Relaxed structures: P63/mmc NbSe2(0001) on I-42d CuGaTe2(103)

12 cells of NbSe2(0001) on 2 of CuGaTe2(103), with [1-100] along [010]; the film is strained by +4.0% and +0.0% in the plane and −1.1% along its normal. The learned potential PET-MAD placed the film on the substrate, for up to three pairs of terminations. DFT then relaxed up to 6 Å on each side of the interface, with the rest of the substrate held and the rest of the film rigid, and the same atoms of each slab alone.

The interface (28 Cu, 28 Ga, 24 Nb, 48 Se and 56 Te atoms), relaxed in r2SCAN+rVV10:
184
Lattice="6.003 0 0 0 21.625 0 0 0 48" pbc="T T F"
Te 4.352 6.221 6.589
Te 1.35 17.034 6.589
Te 4.419 2.009 7.426
Te 1.417 12.821 7.426
Ga 5.505 4.366 7.728
Ga 2.504 15.179 7.728
Te 1.428 8.632 8.336
Te 4.429 19.444 8.336
Ga 5.609 0.08 8.652
Ga 2.607 10.893 8.652
Cu 3.094 6.653 8.776
Cu 0.093 17.465 8.776
Te 1.583 4.574 9.301
Te 4.585 15.386 9.301
Cu 3.085 2.483 9.605
Cu 0.083 13.295 9.605
Te 1.605 0.454 10.232
Te 4.607 11.267 10.232
Ga 0.019 9.018 10.521
Ga 3.02 19.831 10.521
Te 4.41 7 10.963
Te 1.409 17.813 10.963
Ga 0.019 4.947 11.388
Ga 3.021 15.76 11.388
Te 4.501 2.816 11.74
Te 1.5 13.629 11.74
Cu 0 0.785 12.211
Cu 3.002 11.597 12.211
Te 1.57 9.519 12.627
Te 4.571 20.332 12.627
Cu 3.002 7.441 13.042
Cu 0 18.254 13.042
Te 1.501 5.42 13.496
Te 4.502 16.233 13.496
Ga 3.002 3.285 13.873
Ga 0 14.097 13.873
Te 1.432 1.206 14.288
Te 4.433 12.019 14.288
Ga 0 9.941 14.704
Ga 3.002 20.753 14.704
Te 4.502 7.805 15.081
Te 1.501 18.617 15.081
Cu 0 5.784 15.534
Cu 3.002 16.597 15.534
Te 4.571 3.706 15.95
Te 1.57 14.519 15.95
Cu 0 1.628 16.365
Cu 3.002 12.44 16.365
Te 1.501 10.42 16.819
Te 4.502 21.232 16.819
Ga 3.002 8.284 17.196
Ga 0 19.096 17.196
Te 1.432 6.206 17.611
Te 4.433 17.018 17.611
Ga 3.002 4.128 18.027
Ga 0 14.94 18.027
Te 1.501 1.992 18.404
Te 4.502 12.804 18.404
Cu 0 10.784 18.858
Cu 3.002 21.596 18.858
Te 4.571 8.705 19.273
Te 1.57 19.518 19.273
Cu 0 6.627 19.689
Cu 3.002 17.44 19.689
Te 4.502 4.606 20.142
Te 1.501 15.419 20.142
Ga 0 2.471 20.519
Ga 3.002 13.283 20.519
Te 4.433 0.393 20.935
Te 1.432 11.205 20.935
Ga 3.002 9.127 21.35
Ga 0 19.939 21.35
Te 1.501 6.991 21.727
Te 4.502 17.803 21.727
Cu 3.002 4.97 22.181
Cu 0 15.783 22.181
Te 1.57 2.892 22.596
Te 4.571 13.705 22.596
Cu 3.002 0.814 23.012
Cu 0 11.626 23.012
Te 4.502 9.606 23.465
Te 1.501 20.418 23.465
Ga 0 7.47 23.843
Ga 3.002 18.282 23.843
Te 4.415 5.407 24.268
Te 1.43 16.219 24.261
Ga 0.003 3.342 24.681
Ga 3.008 14.135 24.694
Te 4.501 1.186 25.017
Te 1.508 11.978 25.003
Cu 5.992 20.802 25.524
Cu 3.043 10 25.558
Te 1.595 7.888 25.902
Te 4.582 18.687 25.937
Cu 0.173 16.671 26.448
Cu 3.152 5.859 26.461
Te 4.594 14.643 26.739
Te 1.531 3.857 26.767
Ga 3.006 1.667 27.143
Ga 5.96 12.378 27.124
Ga 5.546 8.224 27.469
Ga 2.578 18.902 27.601
Te 1.374 21.231 27.658
Te 4.301 10.45 27.753
Cu 5.548 4.283 28.236
Cu 2.639 14.955 28.273
Te 4.322 6.391 28.68
Te 1.338 17.028 28.704
Te 1.589 12.837 29.037
Te 4.495 2.221 29.154
Cu 0.105 0.4 29.671
Cu 2.147 11.133 30.79
Se 0.101 7.417 31.919
Se 3.132 9.219 31.901
Se 3.124 20.006 31.939
Se 0.148 0.185 31.996
Se 3.094 2.028 32.012
Se 0.115 3.817 31.96
Se 3.098 5.62 31.963
Se 0.04 11.043 31.958
Se 0.14 14.645 32.001
Se 3.145 16.418 32.006
Se 0.126 18.236 31.993
Se 3.215 12.915 32.06
Nb 2.216 0.191 33.608
Nb 5.12 2.033 33.621
Nb 2.13 3.847 33.614
Nb 5.138 5.628 33.596
Nb 2.084 7.436 33.576
Nb 5.179 9.213 33.59
Nb 2.116 11.038 33.618
Nb 5.164 16.456 33.648
Nb 2.154 18.22 33.629
Nb 5.104 20.006 33.628
Nb 5.239 12.839 33.682
Nb 2.111 14.644 33.677
Se 0.141 0.213 35.193
Se 0.11 3.834 35.239
Se 3.121 5.656 35.231
Se 0.112 7.425 35.239
Se 3.13 9.223 35.189
Se 3.123 2.034 35.268
Se 0.138 10.998 35.275
Se 3.147 12.815 35.263
Se 0.125 14.659 35.321
Se 3.142 16.443 35.278
Se 0.143 18.257 35.273
Se 3.126 20.033 35.274
Se 4.07 0.103 38.28
Se 1.069 1.905 38.28
Se 4.07 3.707 38.28
Se 1.069 5.509 38.28
Se 4.07 7.311 38.28
Se 1.069 9.113 38.28
Se 4.07 10.915 38.28
Se 1.069 12.717 38.28
Se 4.07 14.52 38.28
Se 1.069 16.322 38.28
Se 4.07 18.124 38.28
Se 1.069 19.926 38.28
Nb 2.054 0.105 39.902
Nb 5.056 1.907 39.902
Nb 2.054 3.709 39.902
Nb 5.056 5.511 39.902
Nb 2.054 7.313 39.902
Nb 5.056 9.115 39.902
Nb 2.054 10.917 39.902
Nb 5.056 12.719 39.902
Nb 2.054 14.521 39.902
Nb 5.056 16.323 39.902
Nb 2.054 18.125 39.902
Nb 5.056 19.927 39.902
Se 4.072 0.103 41.543
Se 1.07 1.905 41.543
Se 4.072 3.707 41.543
Se 1.07 5.509 41.543
Se 4.072 7.311 41.543
Se 1.07 9.113 41.543
Se 4.072 10.915 41.543
Se 1.07 12.717 41.543
Se 4.072 14.519 41.543
Se 1.07 16.321 41.543
Se 4.072 18.123 41.543
Se 1.07 19.926 41.543

The strained slab of P63/mmc NbSe2(0001) alone (24 Nb and 48 Se atoms), relaxed in r2SCAN+rVV10:
72
Lattice="6.003 0 0 0 21.625 0 0 0 23.04" pbc="T T F"
Se 0.128 0.224 6.738
Se 3.129 2.03 6.738
Se 0.124 3.828 6.737
Se 3.129 5.632 6.74
Se 0.126 7.435 6.735
Se 3.13 9.234 6.739
Se 0.126 11.041 6.739
Se 3.126 12.838 6.736
Se 0.13 14.644 6.74
Se 3.126 16.445 6.733
Se 0.128 18.246 6.744
Se 3.126 20.05 6.735
Nb 2.154 0.227 8.39
Nb 5.15 2.021 8.389
Nb 2.142 3.832 8.389
Nb 5.156 5.633 8.389
Nb 2.143 7.431 8.389
Nb 5.154 9.236 8.389
Nb 2.148 11.031 8.389
Nb 5.142 12.846 8.389
Nb 2.16 14.642 8.39
Nb 5.14 16.439 8.389
Nb 2.156 18.246 8.39
Nb 5.141 20.05 8.39
Se 0.131 0.222 10.021
Se 3.131 2.027 10.021
Se 0.126 3.826 10.021
Se 3.132 5.629 10.019
Se 0.128 7.432 10.023
Se 3.132 9.232 10.019
Se 0.128 11.038 10.019
Se 3.128 12.835 10.023
Se 0.133 14.641 10.018
Se 3.128 16.442 10.026
Se 0.13 18.243 10.015
Se 3.129 20.047 10.024
Se 4.082 0.185 12.981
Se 1.08 1.987 12.981
Se 4.082 3.789 12.981
Se 1.08 5.591 12.981
Se 4.082 7.393 12.981
Se 1.08 9.195 12.981
Se 4.082 10.997 12.981
Se 1.08 12.799 12.981
Se 4.082 14.601 12.981
Se 1.08 16.404 12.981
Se 4.082 18.206 12.981
Se 1.08 20.008 12.981
Nb 2.066 0.186 14.603
Nb 5.067 1.988 14.603
Nb 2.066 3.791 14.603
Nb 5.067 5.593 14.603
Nb 2.066 7.395 14.603
Nb 5.067 9.197 14.603
Nb 2.066 10.999 14.603
Nb 5.067 12.801 14.603
Nb 2.066 14.603 14.603
Nb 5.067 16.405 14.603
Nb 2.066 18.207 14.603
Nb 5.067 20.009 14.603
Se 4.083 0.185 16.245
Se 1.081 1.987 16.245
Se 4.083 3.789 16.245
Se 1.081 5.591 16.245
Se 4.083 7.393 16.245
Se 1.081 9.195 16.245
Se 4.083 10.997 16.245
Se 1.081 12.799 16.245
Se 4.083 14.601 16.245
Se 1.081 16.403 16.245
Se 4.083 18.205 16.245
Se 1.081 20.008 16.245

The interface (28 Cu, 28 Ga, 24 Nb, 48 Se and 56 Te atoms), relaxed in r2SCAN+rVV10:
184
Lattice="6.003 0 0 0 21.625 0 0 0 48" pbc="T T F"
Te 1.122 4.409 6.911
Te 4.124 15.221 6.911
Te 1.323 0.421 7.694
Cu 2.823 5.943 7.658
Te 4.325 11.234 7.694
Cu 5.824 16.756 7.658
Cu 2.476 2.634 8.125
Cu 5.478 13.446 8.125
Ga 5.569 9.448 8.911
Ga 2.568 20.261 8.911
Te 4.525 7.041 9.005
Te 1.524 17.854 9.005
Ga 0.08 4.872 9.23
Ga 3.081 15.684 9.23
Te 4.49 2.782 9.655
Te 1.489 13.595 9.655
Cu 0.182 0.795 9.977
Cu 3.184 11.607 9.977
Te 1.598 9.581 10.533
Te 4.599 20.393 10.533
Cu 2.935 7.433 10.992
Cu 5.936 18.245 10.992
Te 1.489 5.373 11.413
Te 4.49 16.186 11.413
Ga 3.028 3.264 11.779
Ga 0.026 14.077 11.779
Te 1.432 1.206 12.204
Te 4.433 12.019 12.204
Ga 0 9.941 12.62
Ga 3.002 20.753 12.62
Te 4.502 7.805 12.997
Te 1.501 18.617 12.997
Cu 0 5.784 13.45
Cu 3.002 16.597 13.45
Te 4.571 3.706 13.866
Te 1.57 14.519 13.866
Cu 0 1.628 14.281
Cu 3.002 12.44 14.281
Te 1.501 10.42 14.735
Te 4.502 21.232 14.735
Ga 3.002 8.284 15.112
Ga 0 19.096 15.112
Te 1.432 6.206 15.527
Te 4.433 17.018 15.527
Ga 3.002 4.128 15.943
Ga 0 14.94 15.943
Te 1.501 1.992 16.32
Te 4.502 12.804 16.32
Cu 0 10.784 16.774
Cu 3.002 21.596 16.774
Te 4.571 8.705 17.189
Te 1.57 19.518 17.189
Cu 0 6.627 17.605
Cu 3.002 17.44 17.605
Te 4.502 4.606 18.058
Te 1.501 15.419 18.058
Ga 0 2.471 18.435
Ga 3.002 13.283 18.435
Te 4.433 0.393 18.851
Te 1.432 11.205 18.851
Ga 3.002 9.127 19.266
Ga 0 19.939 19.266
Te 1.501 6.991 19.643
Te 4.502 17.803 19.643
Cu 3.002 4.97 20.097
Cu 0 15.783 20.097
Te 1.57 2.892 20.512
Te 4.571 13.705 20.512
Cu 3.002 0.814 20.928
Cu 0 11.626 20.928
Te 4.502 9.606 21.381
Te 1.501 20.418 21.381
Ga 0 7.47 21.758
Ga 3.002 18.282 21.758
Te 4.433 5.392 22.174
Te 1.432 16.204 22.174
Ga 0 3.314 22.589
Ga 3.002 14.126 22.589
Te 4.502 1.178 22.966
Te 1.501 11.99 22.966
Cu 3.002 9.97 23.42
Cu 0 20.782 23.42
Te 1.57 7.891 23.835
Te 4.571 18.704 23.835
Cu 3.007 5.812 24.261
Cu 0.027 16.657 24.269
Te 4.528 14.63 24.645
Te 1.498 3.78 24.702
Ga 2.986 1.646 25.091
Ga 0.035 12.51 25.127
Te 4.441 10.408 25.455
Te 1.433 21.166 25.488
Ga 0.059 8.399 25.948
Ga 3.017 19.055 25.932
Te 4.659 6.151 26.192
Te 1.414 17.04 26.396
Cu 2.929 15.027 26.556
Cu 0.057 4.081 26.795
Te 4.501 2.088 27.203
Te 1.653 12.924 27.175
Cu 5.741 21.515 27.38
Cu 2.924 10.752 27.49
Ga 2.705 6.536 27.799
Te 4.328 19.547 28.121
Te 1.429 8.776 28.161
Te 4.446 15.363 28.557
Ga 5.926 17.512 28.639
Te 1.407 4.599 28.885
Te 1.403 0.065 29.224
Ga 2.744 2.317 29.215
Te 4.764 10.99 29.172
Ga 5.897 13.319 29.165
Se 0.47 17.842 31.385
Se 3.409 16.053 31.513
Se 3.467 19.746 31.507
Se 3.528 1.812 31.637
Se 0.496 14.12 31.566
Se 3.533 5.331 31.715
Se 3.509 8.87 31.738
Se 3.499 12.37 31.675
Se 0.516 3.532 31.785
Se 0.51 7.086 31.776
Se 0.541 10.612 31.824
Se 0.557 21.593 31.751
Nb 5.415 16.082 33.079
Nb 2.578 17.884 33.109
Nb 5.428 19.61 33.109
Nb 2.604 14.286 33.201
Nb 2.666 21.488 33.268
Nb 5.485 1.791 33.353
Nb 2.57 3.558 33.382
Nb 5.481 5.294 33.418
Nb 2.556 7.066 33.397
Nb 5.481 8.852 33.433
Nb 2.588 10.665 33.415
Nb 5.469 12.452 33.359
Se 0.517 17.848 34.678
Se 0.521 21.426 34.746
Se 0.516 14.359 34.756
Se 3.516 16.122 34.826
Se 3.532 19.628 34.842
Se 3.492 1.672 34.945
Se 0.529 3.484 35.012
Se 0.522 7.084 35.026
Se 0.503 10.708 35.004
Se 3.492 12.551 34.983
Se 3.501 5.299 35.06
Se 3.489 8.877 35.062
Se 1.423 1.692 37.941
Se 4.425 3.494 37.941
Se 1.423 5.296 37.941
Se 4.425 7.098 37.941
Se 1.423 8.9 37.941
Se 4.425 10.702 37.941
Se 1.423 12.504 37.941
Se 4.425 14.306 37.941
Se 1.423 16.108 37.941
Se 4.425 17.91 37.941
Se 1.423 19.713 37.941
Se 4.425 21.515 37.941
Nb 5.41 1.693 39.562
Nb 2.409 3.495 39.562
Nb 5.41 5.298 39.562
Nb 2.409 7.1 39.562
Nb 5.41 8.902 39.562
Nb 2.409 10.704 39.562
Nb 5.41 12.506 39.562
Nb 2.409 14.308 39.562
Nb 5.41 16.11 39.562
Nb 2.409 17.912 39.562
Nb 5.41 19.714 39.562
Nb 2.409 21.516 39.562
Se 1.425 1.691 41.204
Se 4.426 3.494 41.204
Se 1.425 5.296 41.204
Se 4.426 7.098 41.204
Se 1.425 8.9 41.204
Se 4.426 10.702 41.204
Se 1.425 12.504 41.204
Se 4.426 14.306 41.204
Se 1.425 16.108 41.204
Se 4.426 17.91 41.204
Se 1.425 19.712 41.204
Se 4.426 21.514 41.204
